Relaxed surfaces of Sr2Mn2O4Se (Pnma)

Miller indices refer to the conventional cell with roughly a = 9.7 Å, b = 10.4 Å, c = 6.4 Å. A slab's termination, or an adsorbate's site, needn't be the most stable one. Unless it was free, the lattice is the bulk crystal's, which may come from another functional.

A (221) slab (32 Mn, 64 O, 16 Se and 32 Sr atoms), relaxed in r2SCAN:
144
Lattice="13.9984 0 0 6.3593 14.3759 0 0 0 27.0425" pbc="T T F"
O 9.732 12.147 7.794
O 12.064 1.635 8.048
O 8.503 1.214 8.2
O 6.227 12.021 8.242
Mn 10.313 1.67 8.419
Mn 8.066 12.372 8.379
O 13.423 13.158 8.438
O 4.789 9.568 8.455
Sr 11.129 13.966 8.47
O 4.882 2.056 8.579
Se 5.019 5.553 8.61
O 13.465 5.906 8.644
Se 13.51 9.267 8.649
Sr 13.399 3.476 8.706
Sr 8.073 6.744 8.821
Sr 16.556 10.305 8.851
Mn 3.63 3.23 9.021
Mn 15.008 13.917 9.028
Mn 12.212 7.075 9.095
Mn 6.366 10.359 9.095
O 1.867 3.955 9.216
Sr 15.752 6.379 9.194
Sr 10.408 10.256 9.193
Sr 19.09 13.972 9.204
Sr 7.027 2.795 9.256
O 10.376 7.674 9.289
Se 10.096 3.996 9.366
Se 1.791 0.282 9.457
O 10.347 0.142 9.555
Mn 4.895 8.161 9.699
O 6.746 8.553 9.672
O 8.092 10.93 9.652
Mn 13.443 11.892 9.806
O 15.335 12.163 9.765
O 17.012 8.291 10.04
O 11.6 12.15 10.182
O 3.661 3.171 10.865
O 12.221 6.86 10.964
O 13.904 3.126 11.081
Mn 1.792 3.399 11.068
O 8.475 6.558 11.113
Mn 10.348 6.976 11.114
O 12.585 0.663 11.441
O 7.13 4.062 11.405
Se 18.972 11.357 11.481
Se 7.17 0.516 11.634
O 4.95 7.58 11.558
Sr 10.29 1.452 11.72
O 13.479 11.326 11.653
Sr 8.078 12.381 11.745
Sr 4.934 5.112 11.754
Sr 13.419 8.877 11.795
Mn 8.787 4.842 11.892
Mn 17.299 8.426 11.929
Mn 11.936 12.32 12.029
Mn 14.149 1.491 12.059
Sr 7.171 8.397 12.183
Sr 15.793 11.977 12.207
O 15.763 9.481 12.277
Sr 4.009 1.265 12.363
Sr 12.706 4.914 12.376
Se 15.823 5.831 12.389
O 10.295 13.18 12.437
O 10.347 5.688 12.522
Se 10.272 9.348 12.495
O 1.775 2.297 12.626
Mn 18.964 13.743 12.831
Mn 7.15 2.912 12.925
O 9.033 3.241 12.868
O 6.814 14.201 12.887
O 17.082 13.885 13.126
O 5.306 3.188 13.279
O 17.612 8.668 13.763
O 12.194 12.347 13.917
Mn 15.768 8.944 14.117
O 13.884 8.615 14.174
O 8.464 12.031 14.155
Mn 10.312 12.489 14.211
O 7.144 9.559 14.417
Se 12.646 2.508 14.548
O 12.57 6.168 14.52
O 18.982 13.052 14.605
Se 7.094 6.024 14.653
Sr 10.211 6.942 14.666
Sr 4.91 10.59 14.679
O 7.154 2.375 14.766
Sr 13.483 14.255 14.835
Sr 1.748 3.459 14.859
Mn 8.769 10.365 14.984
Mn 17.341 13.911 15.014
Mn 5.619 3.429 15.114
Sr 9.498 2.979 15.247
Mn 14.13 7.013 15.151
Sr 3.985 6.744 15.289
Sr 12.628 10.403 15.323
Sr 7.201 13.851 15.298
O 9.439 0.53 15.389
Se 15.747 11.34 15.408
O 3.969 4.276 15.484
Se 3.946 0.499 15.562
O 15.788 7.794 15.637
O 10.332 11.193 15.601
Mn 12.569 4.88 15.928
O 14.443 5.298 15.93
Mn 7.127 8.457 15.975
O 9.014 8.73 15.962
O 10.696 4.995 16.078
O 5.258 8.685 16.177
O 17.677 14.081 16.861
O 5.905 3.565 17.002
Mn 15.834 14.34 17.236
Mn 4.024 3.695 17.344
O 13.941 14.069 17.278
O 0.827 0.926 17.39
O 2.173 3.302 17.371
O 12.57 11.713 17.488
Se 7.128 11.574 17.586
Se 12.821 7.86 17.676
Sr 12.509 1.6 17.849
O 12.541 4.181 17.754
Sr 7.165 5.476 17.848
O 7.052 7.901 17.826
Sr 15.89 9.06 17.787
Sr 10.187 12.26 17.838
Mn 2.553 1.497 17.947
Mn 10.705 4.78 17.947
Mn 5.289 8.626 18.022
Mn 14.269 12.315 18.015
Sr 6.362 1.55 18.192
Sr 14.844 5.111 18.222
Sr 9.518 8.38 18.337
Se 9.407 2.588 18.394
O 9.453 5.95 18.398
Se 3.9 6.303 18.433
O 18.035 9.8 18.464
O 4.13 2.287 18.588
Mn 12.605 10.185 18.623
Sr 18.148 12.266 18.572
O 15.854 13.074 18.604
Mn 7.212 13.86 18.664
O 14.414 10.642 18.842
O 9.052 14.211 18.801
O 10.854 10.22 18.994
O 19.545 14.084 19.249

A (001) slab (16 Mn, 32 O, 8 Se and 16 Sr atoms), relaxed in r2SCAN:
72
Lattice="9.435 0 0 0 10.341 0 0 0 27.5225" pbc="T T F"
Mn 3.597 2.585 7.914
O 2.214 1.33 8.095
O 2.214 3.841 8.095
O 4.933 1.307 8.244
O 4.933 3.863 8.244
Se 1.025 7.756 8.199
Sr 3.447 5.716 8.868
Sr 3.447 9.795 8.868
Mn 1.256 2.585 9.058
Sr 8.253 5.711 9.219
Sr 8.253 9.8 9.219
Mn 5.819 2.585 9.269
Se 5.802 7.756 9.84
O 0.205 1.318 9.996
O 0.205 3.853 9.996
O 6.924 1.303 10.165
O 6.924 3.868 10.165
Mn 8.295 2.585 10.429
Mn 1.169 7.756 10.812
O 2.573 6.472 11.053
O 2.573 9.04 11.053
Se 3.615 2.585 11.279
O 9.23 6.499 11.286
O 9.23 9.012 11.286
Mn 3.62 7.756 11.981
Sr 1.243 0.485 12.101
Sr 1.243 4.686 12.101
Sr 5.92 0.505 12.289
Sr 5.92 4.665 12.289
Mn 8.351 7.756 12.379
Se 8.383 2.585 13.149
O 4.493 6.501 13.093
O 4.493 9.01 13.093
O 7.26 6.477 13.272
O 7.26 9.034 13.272
Mn 5.866 7.756 13.503
Mn 3.569 2.585 14.019
O 2.175 1.306 14.25
O 2.175 3.864 14.25
O 4.942 1.33 14.429
O 4.942 3.84 14.429
Se 1.052 7.756 14.373
Mn 1.084 2.585 15.143
Sr 3.515 5.676 15.234
Sr 3.515 9.836 15.234
Sr 8.192 5.655 15.421
Sr 8.192 9.856 15.421
Mn 5.815 2.585 15.541
O 0.205 1.329 16.237
O 0.205 3.842 16.237
Se 5.82 7.756 16.243
O 6.862 1.301 16.47
O 6.862 3.869 16.47
Mn 8.266 2.585 16.711
Mn 1.14 7.756 17.093
O 2.511 6.473 17.357
O 2.511 9.038 17.357
O 9.23 6.488 17.526
O 9.23 9.023 17.526
Se 3.633 2.585 17.682
Sr 1.182 0.541 18.303
Sr 1.182 4.63 18.303
Mn 3.616 7.756 18.254
Mn 8.179 7.756 18.464
Sr 5.988 0.546 18.654
Sr 5.988 4.625 18.654
Se 8.41 2.585 19.324
O 4.502 6.478 19.278
O 4.502 9.034 19.278
O 7.221 6.5 19.427
O 7.221 9.011 19.427
Mn 5.838 7.756 19.609

A (011) slab (16 Mn, 32 O, 8 Se and 16 Sr atoms), relaxed in r2SCAN:
72
Lattice="9.435 0 0 0 12.102 0 0 0 24.5458" pbc="T T F"
Se 8.243 0.99 8.044
Se 5.909 7.041 8.044
Sr 6.038 3.256 8.145
O 2.454 5.151 8.138
Sr 8.114 9.307 8.145
O 2.263 11.202 8.138
Sr 1 3.203 8.223
O 9.143 5.205 8.152
Sr 3.717 9.254 8.223
O 5.009 11.256 8.152
Mn 3.611 0.283 8.631
Mn 1.107 6.334 8.631
O 2.223 1.395 9.28
O 4.979 1.396 9.333
O 2.494 7.446 9.28
O 9.174 7.447 9.333
Mn 3.619 5.886 9.437
Mn 1.098 11.937 9.437
Mn 8.09 5.895 9.546
Mn 6.062 11.946 9.546
O 4.533 4.267 9.755
O 0.185 10.318 9.755
O 7.252 4.218 9.895
O 6.901 10.269 9.895
Mn 5.862 5.18 10.78
Mn 8.291 11.231 10.78
O 0.255 0.375 11.052
Sr 3.553 2.457 11.121
O 4.462 6.426 11.052
Sr 1.165 8.508 11.121
O 6.876 0.345 11.212
O 7.277 6.396 11.212
Sr 8.205 2.375 11.286
Sr 5.948 8.426 11.286
Se 1.127 4.622 11.413
Se 3.591 10.673 11.413
Se 5.844 3.733 13.132
Se 8.308 9.784 13.132
O 2.559 1.96 13.334
Sr 3.487 5.981 13.259
O 2.158 8.011 13.334
Sr 1.23 12.032 13.259
Sr 8.27 5.898 13.425
Sr 5.882 11.949 13.425
O 9.18 1.93 13.494
O 4.973 7.981 13.494
Mn 1.144 3.175 13.765
Mn 3.573 9.226 13.765
O 2.534 4.137 14.651
O 2.183 10.188 14.651
O 9.25 4.089 14.791
O 4.902 10.14 14.791
Mn 3.373 2.46 15
Mn 1.345 8.511 15
Mn 8.337 2.47 15.108
Mn 5.816 8.521 15.108
O 4.456 0.908 15.213
O 0.261 6.959 15.213
O 7.212 0.91 15.266
O 6.941 6.961 15.266
Mn 5.824 2.022 15.915
Mn 8.328 8.073 15.915
Sr 5.718 5.153 16.323
Sr 8.435 11.204 16.323
O 4.426 3.15 16.394
O 7.172 3.205 16.408
Sr 1.321 5.1 16.401
O 0.292 9.201 16.394
O 6.981 9.256 16.408
Sr 3.397 11.151 16.401
Se 1.192 1.315 16.501
Se 3.526 7.366 16.501

A (110) slab (16 Mn, 32 O, 8 Se and 16 Sr atoms), relaxed in r2SCAN:
72
Lattice="6.2866 0 0 0 13.9984 0 0 0 28.2165" pbc="T T F"
Sr 1.527 11.472 7.787
O 1.003 9.093 7.907
O 3.483 12.688 7.998
Se 0.78 0.575 8.132
O 2.691 5.922 8.223
Mn 3.277 0.463 8.26
O 3.766 2.282 8.267
Mn 1.966 7.564 8.376
Sr 1.817 3.679 8.489
Sr 4.776 5.922 9.459
O 0.565 7.188 9.53
O 5.885 3.73 9.605
Mn 0.219 9.065 9.639
Mn 4.996 2.027 9.678
Se 3.789 8.924 9.656
O 0.447 10.943 9.864
O 3.989 0.492 10.036
Sr 4.582 12.135 10.067
Sr 1.736 0.586 11.209
O 5.926 1.855 11.346
O 2.457 12.225 11.357
Mn 6.101 3.721 11.522
Mn 1.354 10.706 11.536
Se 2.538 3.788 11.613
O 0.424 9.056 11.564
O 5.636 5.561 11.711
Sr 1.441 6.854 11.885
Sr 4.595 9.09 12.857
O 2.456 10.356 13.031
O 3.599 6.871 13.118
Mn 4.517 5.203 13.186
Se 5.646 12.131 13.151
Mn 2.912 12.205 13.207
O 2.704 0.097 13.391
O 5.626 3.686 13.376
Sr 4.859 1.331 13.502
Sr 1.428 3.748 14.715
O 0.661 1.393 14.84
O 3.582 4.983 14.825
Mn 3.375 6.872 15.01
Mn 1.77 13.875 15.03
Se 0.641 6.947 15.066
O 2.688 12.206 15.099
O 3.831 8.722 15.185
Sr 1.692 9.988 15.36
Sr 4.846 12.224 16.332
O 0.651 13.517 16.506
Se 3.749 1.291 16.604
Mn 0.186 1.359 16.695
Mn 4.933 8.372 16.68
O 5.862 10.022 16.652
O 0.361 3.224 16.871
O 3.83 6.853 16.859
Sr 4.551 4.494 17.008
Sr 1.705 6.943 18.15
O 2.297 4.588 18.18
O 5.839 8.135 18.353
Mn 1.29 3.052 18.538
O 0.402 1.349 18.611
Mn 6.067 10.013 18.578
Se 2.498 10.153 18.561
O 5.722 11.89 18.686
Sr 1.51 13.156 18.758
Sr 4.469 1.4 19.728
Mn 4.32 11.514 19.841
O 2.521 2.798 19.95
Mn 3.01 4.616 19.957
O 3.595 13.156 19.993
Se 5.507 4.504 20.085
O 2.803 6.39 20.219
O 5.284 9.985 20.31
Sr 4.759 7.606 20.429

A (121) slab (24 Mn, 48 O, 12 Se and 24 Sr atoms), relaxed in r2SCAN:
108
Lattice="11.3376 0 0 -4.3658 14.7111 0 0 0 26.5057" pbc="T T F"
Se 2.629 0.513 7.854
Sr 6.966 10.433 7.866
O 6.704 12.714 7.947
O 5.393 8.693 8.178
O 5.577 5.113 8.352
Sr 3.881 3.41 8.539
Mn 5.126 6.924 8.49
O 4.032 12.105 8.636
Se 2.531 6.783 8.696
Sr 0.243 1.918 8.889
O -0.529 4.211 9.027
O -2.544 11.374 9.047
Mn -3.207 13.188 9.095
Mn 5.436 13.226 9.208
O 6.121 0.05 9.428
O 8.018 3.839 9.43
Mn 2.723 13.269 9.375
Sr 3.715 9.861 9.489
Sr 0.015 8.335 9.831
O 6.782 14.431 9.769
O 1.903 3.394 9.871
Mn 6.747 5.142 9.875
Mn 9.446 4.821 10.144
Mn 0.83 4.943 10.084
O 5.87 6.824 10.169
O 4.171 14.037 10.317
Sr 7.575 1.62 10.491
Sr -0.365 14.555 10.49
O -0.553 6.13 10.643
Se 1.223 11.605 10.586
O -2.351 13.151 10.824
Mn -2.245 11.292 10.885
O -1.832 9.404 10.98
O 8.073 5.656 11.173
Se 6.131 11.026 11.377
Se 5.146 3.545 11.492
Sr 7.499 8.025 11.525
Sr 3.82 6.512 11.61
Mn 2.195 3.217 11.743
O 3.323 8.92 11.728
O 2.327 1.321 11.793
O 1.804 5.077 11.764
O 0.564 8.483 12.108
Sr -3.985 14.508 12.124
Se 10.14 2.797 12.191
Sr 3.737 12.909 12.535
Mn -0.855 9.67 12.629
O 7.353 0.513 12.709
Mn 1.91 9.684 12.726
O -1.91 11.23 12.792
O 4.574 0.111 12.95
O 5.509 7.761 12.907
Sr 0.143 6.25 13.092
Mn 4.59 9.419 13.059
Mn 3.262 1.398 13.447
Sr 7.709 4.567 13.414
O 2.343 3.056 13.599
O 3.278 10.706 13.556
O 5.396 14.298 13.714
Mn 5.942 1.133 13.779
O 0.498 10.304 13.797
Mn 8.707 1.147 13.877
Sr -0.251 12.619 13.971
Se -2.288 8.02 14.315
O 7.288 2.334 14.398
Sr 7.471 11.02 14.382
O 6.048 5.74 14.741
O 5.525 9.496 14.713
O 4.529 1.897 14.778
Mn 5.656 7.6 14.762
Sr 4.032 4.305 14.895
Sr 0.353 2.792 14.981
Se 2.706 7.272 15.013
Se -2.645 14.502 15.129
O -0.221 5.161 15.333
O 9.684 1.413 15.525
Mn 5.731 14.237 15.621
O 5.837 12.377 15.682
O 8.405 4.687 15.863
Se 2.262 13.923 15.92
Sr 0.276 9.197 16.014
Sr 3.851 10.973 16.015
O -0.685 11.491 16.189
O 1.981 3.993 16.337
Mn 7.022 5.874 16.421
Mn -1.594 5.996 16.361
Mn 1.105 5.675 16.631
O 5.949 7.423 16.635
Sr 7.837 2.482 16.675
O 8.042 11.097 16.737
Sr 4.137 0.956 17.016
O -0.167 6.978 17.076
O 1.731 10.767 17.078
Mn 0.763 12.259 17.13
Mn -1.95 12.302 17.298
Mn 6.693 12.34 17.411
O 8.381 6.606 17.478
O 6.029 14.154 17.459
Sr 7.608 8.899 17.616
Se 5.32 4.034 17.81
O -0.546 13.423 17.869
Mn 2.726 3.893 18.015
Sr 3.97 7.407 17.966
O 2.275 5.704 18.153
O 2.458 2.124 18.328
Sr 0.885 0.384 18.639
O -3.218 12.814 18.559
Se 5.223 10.304 18.652

A (010) slab (16 Mn, 32 O, 8 Se and 16 Sr atoms), relaxed in r2SCAN:
72
Lattice="6.2866 0 0 0 9.435 0 0 0 35.0591" pbc="T T F"
Sr 4.539 3.401 8.052
Sr 4.891 8.118 8.052
O 0.414 2.593 8.489
O 2.514 4.494 8.485
O 2.729 7.31 8.489
O 0.629 9.212 8.485
Mn 0.297 1.167 9.714
Mn 1.381 3.635 9.724
Mn 2.846 5.885 9.714
Mn 1.762 8.352 9.724
Se 3.808 1.015 9.799
Se 5.622 5.732 9.799
O 0.475 2.561 11.024
O 2.49 4.501 10.997
O 2.669 7.278 11.024
O 0.653 9.219 10.997
Sr 4.606 3.495 11.886
Sr 4.824 8.212 11.886
Sr 1.44 1.226 12.837
Sr 1.704 5.944 12.837
O 5.624 0.224 13.696
O 3.594 2.17 13.675
O 3.806 4.942 13.696
O 5.836 6.887 13.675
Mn 4.517 1.099 14.95
Se 0.635 3.671 14.935
Mn 4.913 5.816 14.95
Se 2.508 8.389 14.935
Mn 3.363 3.571 14.95
Mn 6.067 8.289 14.95
O 5.616 0.218 16.204
O 3.601 2.174 16.225
O 3.814 4.936 16.204
O 5.829 6.891 16.225
Sr 1.447 1.229 17.009
Sr 1.697 5.947 17.009
Sr 4.59 3.488 18.05
Sr 4.84 8.206 18.05
O 0.458 2.544 18.834
O 2.685 7.261 18.834
O 2.473 4.499 18.855
O 0.67 9.217 18.855
Se 3.779 1.046 20.124
Mn 0.219 1.146 20.109
Mn 1.373 3.619 20.109
Se 5.651 5.764 20.124
Mn 2.924 5.864 20.109
Mn 1.77 8.336 20.109
O 0.451 2.548 21.385
O 2.481 4.493 21.363
O 2.692 7.265 21.385
O 0.663 9.211 21.363
Sr 4.583 3.491 22.222
Sr 4.847 8.209 22.222
Sr 1.463 1.223 23.173
Sr 1.681 5.94 23.173
O 3.618 2.157 24.035
O 5.812 6.874 24.035
O 5.633 0.216 24.063
O 3.797 4.934 24.063
Mn 4.525 1.083 25.336
Mn 3.44 3.55 25.345
Se 0.665 3.703 25.26
Mn 4.905 5.8 25.336
Mn 5.99 8.268 25.345
Se 2.479 8.42 25.26
O 5.657 0.223 26.575
O 3.557 2.125 26.57
O 3.773 4.941 26.575
O 5.872 6.842 26.57
Sr 1.395 1.317 27.007
Sr 1.748 6.034 27.007

A (121) slab (24 Mn, 48 O, 12 Se and 24 Sr atoms), relaxed in r2SCAN:
108
Lattice="11.3376 0 0 -4.3658 14.7111 0 0 0 26.418" pbc="T T F"
Sr 0.447 2.619 7.58
O -0.381 4.853 7.989
O 9.918 1.368 8.145
O 5.836 12.458 8.201
Se -2.826 14.557 8.172
Mn 5.942 14.327 8.33
O 8.189 4.694 8.532
Sr 3.767 11.482 8.609
Se 2.337 14.089 8.764
Mn -1.676 5.727 9.02
O -0.556 11.618 8.964
O 1.888 3.786 9.099
Mn 6.917 5.891 9.215
Sr 8.141 2.365 9.324
Mn 0.882 5.339 9.264
O 5.876 7.359 9.25
Sr -0.214 9.333 9.273
O -3.288 11.087 9.448
O -0.204 6.879 9.546
Sr 4.125 0.823 9.675
O 1.8 10.569 9.804
Mn 6.774 12.409 9.859
O 8.435 6.744 9.999
Mn -1.96 12.313 9.982
Mn 0.796 12.241 10.087
O 5.739 14.012 10.175
Sr 7.353 8.943 10.385
Se 5.528 4.236 10.517
Sr 3.979 7.066 10.631
O 1.983 5.701 10.749
O -0.564 13.381 10.744
Mn 2.262 3.839 10.94
O 2.575 2 11.113
O -3.301 12.909 11.218
Sr 0.54 0.588 11.319
Se -0.805 3.751 11.381
Se 5.033 10.815 11.422
O 7.769 1.58 11.646
Sr 3.789 13.87 11.604
O 2.274 8.515 11.74
Mn 2.142 10.422 11.702
O 1.815 12.289 11.737
O 4.992 1.099 12.045
Sr 0.308 6.991 12.094
Se -1.211 9.886 12.135
Sr 8.026 5.49 12.288
Mn 6.328 2.292 12.643
O 7.228 7.779 12.583
Mn 3.605 2.261 12.673
O 2.591 3.883 12.819
O 9.926 0.407 12.858
Mn 9.032 2.058 12.983
O 4.521 7.295 12.965
Sr 0.187 13.576 13.072
Sr 7.665 11.78 13.346
Mn 3.185 8.586 13.435
O 7.697 3.349 13.453
O -1.711 6.761 13.599
O 2.292 10.237 13.56
Mn 8.612 8.383 13.745
O 4.989 2.865 13.835
Mn 5.889 8.352 13.775
Sr 4.191 5.153 14.13
Se 2.091 0.758 14.283
Sr 0.572 3.653 14.324
O 7.225 9.545 14.373
Mn 10.076 0.222 14.716
O 9.943 2.129 14.678
O 6.036 13.066 14.681
O 4.448 9.064 14.772
Sr 4.063 11.485 14.814
Se 1.685 6.893 15.037
Se 2.818 14.54 14.996
Sr 0.34 10.056 15.099
O -0.185 12.447 15.2
O -1.696 8.644 15.305
Mn -1.382 6.805 15.478
O -1.103 4.943 15.669
O -2.922 11.974 15.674
Sr 8.238 3.578 15.787
Se 6.69 6.408 15.901
Sr 4.864 1.701 16.033
O 2.112 11.343 16.243
Mn 7.056 13.114 16.331
O 3.783 3.9 16.419
Mn -1.526 13.042 16.436
O 10.418 0.075 16.614
Mn 1.077 12.946 16.559
Sr 8.092 9.821 16.743
O 1.084 3.765 16.872
O -0.198 14.268 16.97
Sr 1.094 1.311 17.145
Sr 4.077 8.279 17.094
O 6.341 3.285 17.168
Mn 5.301 4.753 17.203
Mn -0.002 5.305 17.154
O -1.008 6.858 17.319
Mn 2.555 4.917 17.398
O -2.93 13.737 17.454
Se 5.515 11.266 17.654
Sr 4.085 13.873 17.809
O 4.029 5.95 17.886
Mn 1.91 11.028 18.088
Se -0.66 10.798 18.246
O 2.016 12.897 18.217
O 2.299 9.276 18.273
O 1.261 5.791 18.429
Sr 0.433 8.025 18.838
